Relaxed structures: Mo on Ga2AsSb(001)

The contact is strained to fit the semiconductor's face, in one or more orientations, and the learned potential PET-MAD chose the terminations. DFT then relaxed each cell, with the semiconductor's middle held.

A periodic cell with two interfaces (As24Ga43Mo73Sb20), relaxed in r2SCAN:
160
Lattice="4.1757 8.3514 0 -8.3514 4.1757 0 3.025 -2.3237 37.7915" pbc="T T T"
Ga -2.088 2.088 0
Ga -6.264 6.264 0
Ga -2.088 6.264 0
Ga 2.088 6.264 0
Ga -2.088 10.439 0
Sb -4.176 2.088 1.579
Sb 0 2.088 1.579
Sb -4.176 6.264 1.579
Sb 0 6.264 1.579
Sb -4.176 10.439 1.579
Ga 0 0 3.158
Ga -4.176 4.176 3.158
Ga 0 4.176 3.158
Ga -4.176 8.351 3.158
Ga 0 8.351 3.158
As -6.264 4.176 4.531
As -2.088 4.176 4.531
As 2.088 4.176 4.531
As -2.088 8.351 4.531
As 2.088 8.351 4.531
Ga -6.227 6.265 5.824
Ga -1.96 6.258 5.862
Ga 2.039 6.312 5.937
Ga -2.119 2.079 6.014
Ga -2.072 10.37 5.979
Sb -4.111 6.196 7.368
Sb -4.184 10.7 7.524
Sb 0.086 1.97 7.553
Sb -0.039 6.674 7.581
Sb -0.012 10.172 7.796
Ga -5.388 4.146 8.429
Ga 0.837 4.367 8.419
Ga -4.944 8.386 8.504
Mo 0.552 0.073 9.465
Ga -0.042 9.473 10.615
Ga -0.101 2.39 10.718
Ga -2.968 3.688 10.837
Ga -5.688 5.129 10.806
Ga 1.28 5.096 10.799
As -1.428 6.56 10.763
As 2.6 8.044 10.779
As -4.348 7.933 10.86
As -2.717 10.756 10.907
Mo -3.572 5.885 12.248
Mo 3.413 5.906 12.226
Mo 0.598 7.286 12.242
Mo -2.194 8.628 12.195
Mo -0.832 4.468 12.257
Mo 0.56 0.27 12.37
Mo -2.182 1.676 12.357
Mo 1.995 3.048 12.375
Mo -4.961 3.059 12.441
Mo -0.104 2.373 13.831
Mo -2.87 3.774 13.842
Mo -5.667 5.163 13.838
Mo 1.29 5.163 13.778
Mo -1.498 6.54 13.758
Mo -4.281 7.95 13.793
Mo 2.681 7.952 13.821
Mo -0.104 9.324 13.832
Mo -2.893 10.727 13.828
Mo -0.797 4.474 15.418
Mo -3.577 5.859 15.415
Mo 3.377 5.86 15.413
Mo 0.592 7.247 15.41
Mo -2.189 8.634 15.4
Mo 0.593 0.289 15.466
Mo -2.183 1.682 15.456
Mo -4.971 3.075 15.475
Mo 1.981 3.075 15.453
Mo -0.096 2.386 17
Mo -2.88 3.778 16.996
Mo -5.663 5.169 16.995
Mo 1.296 5.166 16.966
Mo -1.492 6.561 16.971
Mo 2.681 7.942 16.992
Mo -4.273 7.951 16.96
Mo -0.102 9.334 16.98
Mo -2.884 10.725 16.983
Mo 0.596 0.296 18.638
Mo -2.187 1.687 18.64
Mo -4.967 3.081 18.641
Mo 1.988 3.079 18.631
Mo -0.79 4.468 18.614
Mo -3.577 5.863 18.608
Mo 3.38 5.864 18.619
Mo 0.599 7.254 18.614
Mo -2.183 8.65 18.604
Mo 2.69 0.991 20.182
Mo -0.094 2.387 20.183
Mo -2.879 3.779 20.18
Mo 4.08 3.776 20.162
Mo 1.297 5.167 20.156
Mo -1.493 6.558 20.168
Mo 5.474 6.559 20.173
Mo 2.692 7.952 20.195
Mo -0.098 9.341 20.163
Mo 0.607 0.297 21.812
Mo -2.176 1.681 21.801
Mo -4.963 3.09 21.802
Mo 2.001 3.071 21.785
Mo -0.798 4.465 21.778
Mo -3.588 5.865 21.784
Mo 3.397 5.866 21.791
Mo 0.604 7.262 21.768
Mo -2.181 8.641 21.776
Mo 1.307 5.197 23.233
Mo 2.711 1.029 23.325
Mo -0.115 2.336 23.329
Mo -2.89 3.797 23.292
Mo 4.116 3.769 23.283
Mo -1.508 6.537 23.288
Mo 5.448 6.565 23.306
Mo -0.055 9.331 23.254
Mo 2.696 7.948 23.378
As 0.669 0.285 24.729
As 0.514 7.164 24.694
As -2.285 1.812 24.823
As 3.395 5.747 24.773
As -3.578 5.863 24.81
Ga 1.959 3.217 24.896
Ga -0.736 4.41 24.913
Ga -2.104 8.689 24.912
Ga -5.039 3.037 24.962
Ga 1.156 8.416 26.742
Sb -4.524 3.898 27.48
Sb 2.216 3.871 27.53
Sb -1.363 8.269 27.547
Sb -0.594 -0.287 27.578
Sb -0.696 3.971 27.603
Ga 2.917 1.751 28.979
Ga 2.953 6.018 29.115
Ga -1.173 6.086 29.114
Ga -1.167 10.361 29.125
Ga -1.083 1.77 29.174
As -3.302 6.036 30.423
As -3.228 1.851 30.494
As 5.086 5.999 30.498
As 0.902 6.082 30.537
As 0.968 1.806 30.57
Ga 0.92 -0.285 31.904
Ga 0.942 3.944 31.882
Ga 5.117 3.913 31.865
Ga -3.236 3.956 31.851
Ga 0.946 8.156 31.904
Sb 3.025 -0.236 33.465
Sb -1.151 3.94 33.465
Sb 3.025 3.94 33.465
Sb -1.151 8.116 33.465
Sb 3.025 8.116 33.465
Ga -1.151 1.852 35.044
Ga 3.025 1.852 35.044
Ga -1.151 6.028 35.044
Ga 3.025 6.028 35.044
Ga -1.151 10.203 35.044
As -3.239 1.852 36.418
As 0.937 1.852 36.418
As -3.239 6.028 36.418
As 0.937 6.028 36.418
As 5.113 6.028 36.418

A periodic cell with two interfaces (As29Ga49Mo90Sb24), relaxed in r2SCAN:
192
Lattice="-8.3514 0 0 -4.1757 -12.5271 0 1.4226 -1.5575 38.1167" pbc="T T T"
Ga -10.439 -10.439 0
Ga -6.264 -10.439 0
Ga -6.264 -6.264 0
Ga -2.088 -6.264 0
Ga -6.264 -2.088 0
Ga -2.088 -2.088 0
Sb -8.351 -10.439 1.579
Sb -4.176 -10.439 1.579
Sb -8.351 -6.264 1.579
Sb -4.176 -6.264 1.579
Sb -8.351 -2.088 1.579
Sb -4.176 -2.088 1.579
Ga -8.351 -12.527 3.158
Ga -4.176 -12.527 3.158
Ga -8.351 -8.351 3.158
Ga -4.176 -8.351 3.158
Ga -8.351 -4.176 3.158
Ga -4.176 -4.176 3.158
As -10.439 -12.527 4.531
As -6.264 -12.527 4.531
As -10.439 -8.351 4.531
As -6.264 -8.351 4.531
As -6.264 -4.176 4.531
As -2.088 -4.176 4.531
Ga -6.415 -6.238 5.916
Ga -2.045 -6.247 5.901
Ga -6.161 -2.085 5.875
Ga -2.124 -2.087 5.918
Ga -10.518 -10.444 5.972
Ga -6.172 -10.448 5.96
Sb -4.224 -6.138 7.44
Sb -4.167 -2.652 7.448
Sb -8.334 -10.337 7.505
Sb -8.429 -6.734 7.522
Sb -8.277 -1.959 7.455
Sb -4.175 -10.754 7.729
Ga -8.259 -12.804 8.326
Ga -8.323 -4.345 8.435
Ga -4.341 -8.386 8.763
Ga -4.066 -12.899 9.72
Ga -3.94 -5.337 10.01
Ga -8.306 -9.654 10.101
As -6.357 -7.925 10.166
As -2.402 -7.666 10.158
As -2.415 -0.555 10.232
As -6.654 -4.29 10.292
As -1.63 -3.949 10.292
As -9.709 -12.806 10.353
Mo -4.429 -7.593 12.06
Mo -0.952 -1.793 12.104
Mo -11.335 -12.696 12.229
Mo -9.042 -10.974 12.234
Ga -3.662 -10.148 12.225
Mo -9.697 -8.482 12.249
Mo -7.51 -6.787 12.157
Mo -2.221 -5.939 12.164
Mo -8.35 -4.306 12.238
Mo -6.176 -2.561 12.179
Mo -3.957 -0.975 12.242
Mo -5.944 -11.757 12.28
Mo -6.677 -9.356 12.29
Mo -5.287 -5.115 12.253
Mo -3.161 -3.46 12.251
Mo -4.394 -12.196 14.422
Mo -7.439 -11.425 14.43
Mo -8.234 -8.872 14.437
Mo -2.964 -8.081 14.37
Mo -6.027 -7.204 14.395
Mo -9.093 -6.37 14.406
Mo -3.776 -5.571 14.413
Mo -6.867 -4.711 14.44
Mo -1.604 -3.852 14.427
Mo -4.686 -3.028 14.429
Mo -7.712 -2.218 14.419
Mo -2.403 -1.381 14.43
Mo -9.683 -13.061 14.463
Mo -10.471 -10.591 14.462
Mo -5.193 -9.674 14.454
Mo -6.726 -9.295 16.647
Mo -2.263 -5.974 16.613
Mo -0.888 -1.78 16.642
Mo -11.207 -12.659 16.666
Mo -5.9 -11.794 16.676
Mo -8.964 -10.959 16.662
Mo -3.671 -10.129 16.679
Mo -9.79 -8.462 16.657
Mo -4.487 -7.619 16.659
Mo -7.552 -6.799 16.655
Mo -5.333 -5.134 16.653
Mo -8.4 -4.295 16.656
Mo -3.114 -3.469 16.656
Mo -6.183 -2.623 16.655
Mo -3.954 -0.949 16.665
Mo -9.659 -13.067 18.883
Mo -4.373 -12.232 18.915
Mo -7.417 -11.382 18.903
Mo -10.491 -10.553 18.888
Mo -5.192 -9.698 18.914
Mo -8.257 -8.87 18.911
Mo -2.974 -8.039 18.9
Mo -6.039 -7.212 18.906
Mo -9.096 -6.381 18.914
Mo -3.8 -5.547 18.922
Mo -6.869 -4.712 18.907
Mo -1.57 -3.872 18.896
Mo -4.636 -3.055 18.915
Mo -7.709 -2.21 18.906
Mo -2.422 -1.379 18.905
Mo -11.194 -12.627 21.103
Mo -5.897 -11.809 21.111
Mo -8.983 -10.981 21.084
Mo -3.718 -10.131 21.13
Mo -9.801 -8.48 21.134
Mo -2.245 -5.955 21.112
Mo -8.394 -4.288 21.146
Mo -6.146 -2.635 21.137
Mo -3.934 -0.958 21.11
Mo -6.751 -9.292 21.151
Mo -4.498 -7.628 21.179
Mo -7.544 -6.777 21.168
Mo -5.316 -5.142 21.152
Mo -3.097 -3.441 21.166
Mo -0.887 -1.783 21.16
Mo -9.599 -13.076 23.301
Mo -7.454 -11.368 23.266
Mo -10.476 -10.538 23.273
Mo -9.131 -6.489 23.32
Mo -3.771 -5.562 23.319
Mo -4.603 -3.025 23.336
Mo -7.644 -2.158 23.317
Mo -4.345 -12.21 23.388
Mo -5.252 -9.683 23.412
Mo -8.302 -8.885 23.399
Mo -2.994 -8.064 23.356
Mo -6.028 -7.223 23.389
Mo -6.902 -4.687 23.448
Mo -1.52 -3.889 23.362
Mo -2.413 -1.353 23.466
As -8.905 -10.699 25.337
As -8.692 -5.08 25.342
Mo -10.979 -12.558 25.397
Ga -6.123 -11.535 25.443
Ga -3.641 -10.197 25.401
As -5.286 -5.506 25.391
As -0.646 -1.445 25.417
Ga -3.023 -3.86 25.482
Ga -6.508 -2.997 25.599
As -4.407 -1.468 25.558
Ga -9.116 -7.751 25.797
Ga -5.189 -8.125 25.855
Sb -2.887 -7.882 27.511
Sb -7.118 -7.896 27.688
Sb -6.108 -11.945 28.047
Sb -2.16 -3.67 28.007
Sb -7.567 -3.609 28.027
Sb -3.208 -12.045 28.068
Ga -6.89 -9.834 29.447
Ga -2.77 -9.815 29.384
Ga -2.75 -5.877 29.355
Ga -6.996 -5.844 29.356
Ga -2.673 -1.55 29.484
Ga -7.073 -1.583 29.639
As -4.866 -5.716 30.72
As -9.019 -9.946 30.769
As -0.691 -5.856 30.822
As -4.84 -1.559 30.772
As -4.819 -9.787 30.856
As -0.731 -1.561 31.046
Ga -9.021 -12.007 32.186
Ga -4.845 -11.897 32.244
Ga -9.014 -7.9 32.215
Ga -4.843 -7.735 32.216
Ga -0.68 -3.752 32.237
Ga -4.831 -3.651 32.168
Sb -6.929 -11.997 33.79
Sb -2.753 -11.997 33.79
Sb -6.929 -7.821 33.79
Sb -2.753 -7.821 33.79
Sb -6.929 -3.645 33.79
Sb -2.753 -3.645 33.79
Ga -6.929 -9.909 35.369
Ga -2.753 -9.909 35.369
Ga -6.929 -5.733 35.369
Ga -2.753 -5.733 35.369
Ga -6.929 -1.558 35.369
Ga -2.753 -1.558 35.369
As -9.017 -9.909 36.743
As -4.841 -9.909 36.743
As -4.841 -5.733 36.743
As -0.665 -5.733 36.743
As -4.841 -1.558 36.743
As -0.665 -1.558 36.743

A periodic cell with two interfaces (As20Ga41Mo67Sb21), relaxed in r2SCAN:
149
Lattice="4.1757 8.3514 0 -8.3514 4.1757 0 -2.2029 3.7581 35.9953" pbc="T T T"
Ga -2.088 2.088 0
Ga -6.264 6.264 0
Ga -2.088 6.264 0
Ga 2.088 6.264 0
Ga -2.088 10.439 0
Sb 0 2.088 1.579
Sb -4.176 6.264 1.579
Sb 0 6.264 1.579
Sb -4.176 10.439 1.579
Sb 0 10.439 1.579
Ga -4.176 4.176 3.158
Ga 0 4.176 3.158
Ga -4.176 8.351 3.158
Ga 0 8.351 3.158
Ga -4.176 12.527 3.158
As -6.264 4.176 4.531
As -2.088 4.176 4.531
As -6.264 8.351 4.531
As -2.088 8.351 4.531
As 2.088 8.351 4.531
Ga -6.161 6.257 5.842
Ga -2.154 2.097 5.854
Ga -2.083 6.256 5.998
Ga 2.03 6.287 5.959
Ga -2.114 10.437 5.961
Sb 0.038 2.139 7.221
Sb -4.183 2.683 7.508
Sb -4.28 10.032 7.512
Sb -4.164 5.612 7.555
Sb 0.004 6.508 7.7
Ga -3.972 12.447 8.503
Ga 0.094 4.145 8.876
Ga -3.577 6.185 10.151
Ga 0.46 7.661 10.194
Ga -5.062 9.888 10.15
Ga 0.031 10.624 10.17
As -1.854 3.793 10.334
As -6.413 7.527 10.261
As -2.379 8.691 10.261
As 2.76 8.855 10.281
As -2.479 11.945 10.399
Mo -0.654 8.948 12.248
Mo -3.416 10.217 12.237
Mo 1.792 10.317 12.2
Mo 0.053 3.301 12.265
Ga -0.347 6.076 12.343
Mo 2.148 7.413 12.331
Mo -3.868 13.044 12.26
Mo -2.863 4.774 12.374
Ga -5.542 6.101 12.4
Mo -3.088 7.439 12.405
Mo -5.959 8.941 12.399
Mo -1.018 11.697 12.398
Mo -1.393 4.023 14.433
Mo 0.712 8.191 14.419
Mo 3.133 9.587 14.441
Mo 1.043 5.404 14.52
Mo -6.994 6.805 14.496
Mo -1.721 6.846 14.512
Mo -4.536 8.184 14.456
Mo -2.069 9.589 14.474
Mo -4.843 11.005 14.462
Mo 0.364 10.976 14.503
Mo -2.427 12.392 14.468
Mo -4.185 5.411 14.587
Mo -3.466 10.287 16.618
Mo 1.752 10.297 16.625
Mo -6.261 11.684 16.643
Mo -2.766 4.739 16.689
Mo -5.566 6.11 16.671
Mo -0.351 6.11 16.66
Mo -8.354 7.507 16.681
Mo -3.123 7.515 16.694
Mo -5.908 8.906 16.683
Mo -0.684 8.898 16.672
Mo -1.043 11.678 16.695
Mo -3.822 13.073 16.684
Mo -6.953 6.809 18.848
Mo -7.303 9.603 18.827
Mo -2.084 9.602 18.841
Mo -4.862 10.983 18.828
Mo -5.219 13.77 18.835
Mo -1.397 4.035 18.886
Mo -4.178 5.423 18.872
Mo -1.731 6.82 18.862
Mo -4.51 8.189 18.867
Mo 0.7 8.218 18.853
Mo 0.367 11.008 18.856
Mo -2.427 12.379 18.9
Mo -6.227 11.682 20.947
Mo -2.784 4.753 21.049
Mo -8.34 7.514 20.977
Mo -3.106 7.496 21.044
Mo -5.917 8.876 20.992
Mo -0.712 8.935 21
Mo -3.807 13.078 21.04
Mo -5.548 6.139 21.129
Mo -0.336 6.125 21.099
Mo -3.519 10.28 21.054
Mo 1.742 10.319 21.102
Mo -1.027 11.702 21.097
Ga 0.787 8.087 23.081
Mo -7.202 9.505 23.127
Mo -2.111 9.684 23.122
Mo -5.208 13.825 23.145
Ga -1.318 4.089 23.231
Mo -7.062 6.819 23.171
Mo -1.696 6.895 23.226
Ga -4.517 8.191 23.184
Mo 0.376 11.028 23.238
Mo -4.926 11.058 23.154
Mo -4.147 5.291 23.296
Mo -2.466 12.387 23.257
Sb -0.782 8.843 25.277
Sb -3.338 10.603 25.418
Sb -5.949 5.807 25.506
Sb -2.557 5.819 25.622
Sb 2.059 9.999 25.62
Sb -6.386 10.097 25.662
Ga -2.218 3.744 27.238
Ga -6.252 7.957 27.226
Ga -6.462 12.14 27.349
Ga -2.28 12.23 27.326
Ga -2.203 7.789 27.436
As -8.429 7.918 28.597
As -0.134 12.05 28.651
As -4.345 12.182 28.728
As -0.125 7.868 28.811
As -4.289 7.967 28.766
Ga -4.294 5.809 30.07
Ga -8.454 9.934 30.094
Ga -0.123 10.004 30.098
Ga -4.293 10.079 30.098
Ga -4.294 14.255 30.083
Sb -6.379 5.846 31.669
Sb -2.203 5.846 31.669
Sb -6.379 10.022 31.669
Sb -2.203 10.022 31.669
Sb -6.379 14.197 31.669
Ga -2.203 3.758 33.248
Ga -6.379 7.934 33.248
Ga -2.203 7.934 33.248
Ga -6.379 12.109 33.248
Ga -2.203 12.109 33.248
As -8.467 7.934 34.621
As -4.291 7.934 34.621
As -0.115 7.934 34.621
As -4.291 12.109 34.621
As -0.115 12.109 34.621

A periodic cell with two interfaces (As24Ga43Mo72Sb20), relaxed in r2SCAN:
159
Lattice="4.1757 8.3514 0 -8.3514 4.1757 0 3.4492 -1.3978 38.6071" pbc="T T T"
Ga -2.088 2.088 0
Ga -6.264 6.264 0
Ga -2.088 6.264 0
Ga 2.088 6.264 0
Ga -2.088 10.439 0
Sb 0 2.088 1.579
Sb -4.176 6.264 1.579
Sb 0 6.264 1.579
Sb -4.176 10.439 1.579
Sb 0 10.439 1.579
Ga -4.176 4.176 3.158
Ga 0 4.176 3.158
Ga -4.176 8.351 3.158
Ga 0 8.351 3.158
Ga 4.176 8.351 3.158
As -6.264 4.176 4.531
As -2.088 4.176 4.531
As 2.088 4.176 4.531
As -2.088 8.351 4.531
As 2.088 8.351 4.531
Ga -2.102 2.122 5.941
Ga -6.307 6.239 5.867
Ga -2.016 6.256 5.928
Ga 2.129 6.288 5.912
Ga -2.091 10.432 5.924
Sb -4.197 6.247 7.388
Sb 0.018 2.125 7.565
Sb 0.097 6.299 7.591
Sb -0.023 10.435 7.552
Sb -4.16 10.553 7.573
Ga -4.942 8.351 8.74
Ga -4.628 4.249 9.046
Ga 0.93 4.159 9.03
Ga 0.584 8.409 9.174
Ga 4.005 8.458 9.305
As -6.316 3.277 10.848
Ga -2.111 1.228 10.874
Ga 0.939 2.235 10.992
As -3.089 4.286 10.973
Ga -0.172 5.368 10.972
As 2.967 6.419 11.031
As -4.252 7.416 10.98
As -1.196 8.453 10.968
Mo -5.273 5.35 12.149
Mo 4.134 8.457 12.106
Mo 1.986 4.323 12.221
Mo -2.243 6.429 12.228
Mo 0.939 7.458 12.219
Mo -3.243 9.557 12.172
Mo -0.164 10.592 12.225
Mo -1.165 3.238 12.329
Mo -3.236 4.303 13.745
Mo -0.07 5.352 13.748
Mo 3.025 6.406 13.738
Mo -4.323 7.48 13.742
Mo -1.141 8.507 13.736
Mo 2.006 9.531 13.721
Mo -2.182 11.623 13.711
Mo 0.951 2.217 13.759
Mo -5.319 5.362 15.214
Mo -2.186 6.412 15.224
Mo 0.946 7.462 15.241
Mo 4.071 8.497 15.212
Mo -3.225 9.55 15.222
Mo -0.087 10.584 15.243
Mo -1.139 3.286 15.282
Mo 1.994 4.333 15.254
Mo 0.948 2.242 16.772
Mo -3.226 4.333 16.759
Mo -0.097 5.378 16.767
Mo 3.033 6.425 16.763
Mo -4.267 7.464 16.761
Mo -1.134 8.51 16.755
Mo 1.993 9.552 16.763
Mo -2.177 11.637 16.751
Mo -1.138 3.291 18.301
Mo 1.992 4.332 18.29
Mo -5.314 5.381 18.275
Mo -2.182 6.424 18.28
Mo 0.949 7.464 18.288
Mo 4.086 8.508 18.274
Mo -3.221 9.557 18.278
Mo -0.096 10.598 18.285
Mo 0.955 2.245 19.837
Mo -3.231 4.339 19.83
Mo -0.092 5.373 19.827
Mo 3.043 6.422 19.835
Mo -4.27 7.471 19.838
Mo -1.142 8.511 19.827
Mo 2 9.548 19.833
Mo -2.186 11.643 19.83
Mo -1.143 3.299 21.324
Mo 1.988 4.334 21.331
Mo -5.312 5.371 21.326
Mo -2.171 6.419 21.316
Mo 0.936 7.471 21.322
Mo 4.081 8.508 21.324
Mo -3.212 9.558 21.331
Mo -0.094 10.591 21.32
Mo 4.075 3.272 22.848
Mo 3.052 6.439 22.842
Mo 0.941 2.219 22.862
Mo -3.232 4.338 22.881
Mo -0.101 5.382 22.878
Mo 6.182 7.488 22.852
Mo -1.125 8.509 22.885
Mo 2.006 9.55 22.881
Mo -1.141 3.262 24.294
Mo 2.045 4.321 24.324
Mo 5.057 5.388 24.337
Mo -2.207 6.444 24.298
Mo 0.998 7.426 24.308
Mo -0.103 10.625 24.297
Mo 2.99 1.248 24.378
Mo 4.139 8.478 24.37
As 0.878 2.409 25.598
As 4.158 3.299 25.607
As 2.982 6.409 25.612
As 6.231 7.309 25.592
Ga -3.132 4.303 25.793
Ga -0.276 5.441 25.829
Ga 1.889 9.595 25.802
Ga -0.905 8.444 25.86
Ga 1.426 0.668 27.34
Sb -4.47 4.884 28.282
Sb 3.144 9.021 28.289
Sb 0.152 4.947 28.419
Sb 3.122 4.866 28.387
Sb -1.636 8.961 28.358
Ga -0.72 11.05 29.767
Ga -0.652 2.788 29.852
Ga -0.681 7.023 29.882
Ga 3.521 2.802 29.99
Ga 3.362 6.922 30.011
As -2.798 2.79 31.227
As 1.385 2.712 31.326
As -2.752 6.915 31.345
As 5.549 6.979 31.26
As 1.32 7.031 31.397
Ga 1.359 0.653 32.704
Ga -2.823 4.836 32.686
Ga 1.357 4.862 32.68
Ga 5.543 4.873 32.667
Ga 1.371 9.116 32.706
Sb -0.726 0.69 34.281
Sb 3.449 0.69 34.281
Sb -0.726 4.866 34.281
Sb 3.449 4.866 34.281
Sb -0.726 9.042 34.281
Ga -4.902 2.778 35.86
Ga -0.726 2.778 35.86
Ga 3.449 2.778 35.86
Ga -0.726 6.954 35.86
Ga 3.449 6.954 35.86
As -2.814 2.778 37.233
As 1.361 2.778 37.233
As -2.814 6.954 37.233
As 1.361 6.954 37.233
As 5.537 6.954 37.233
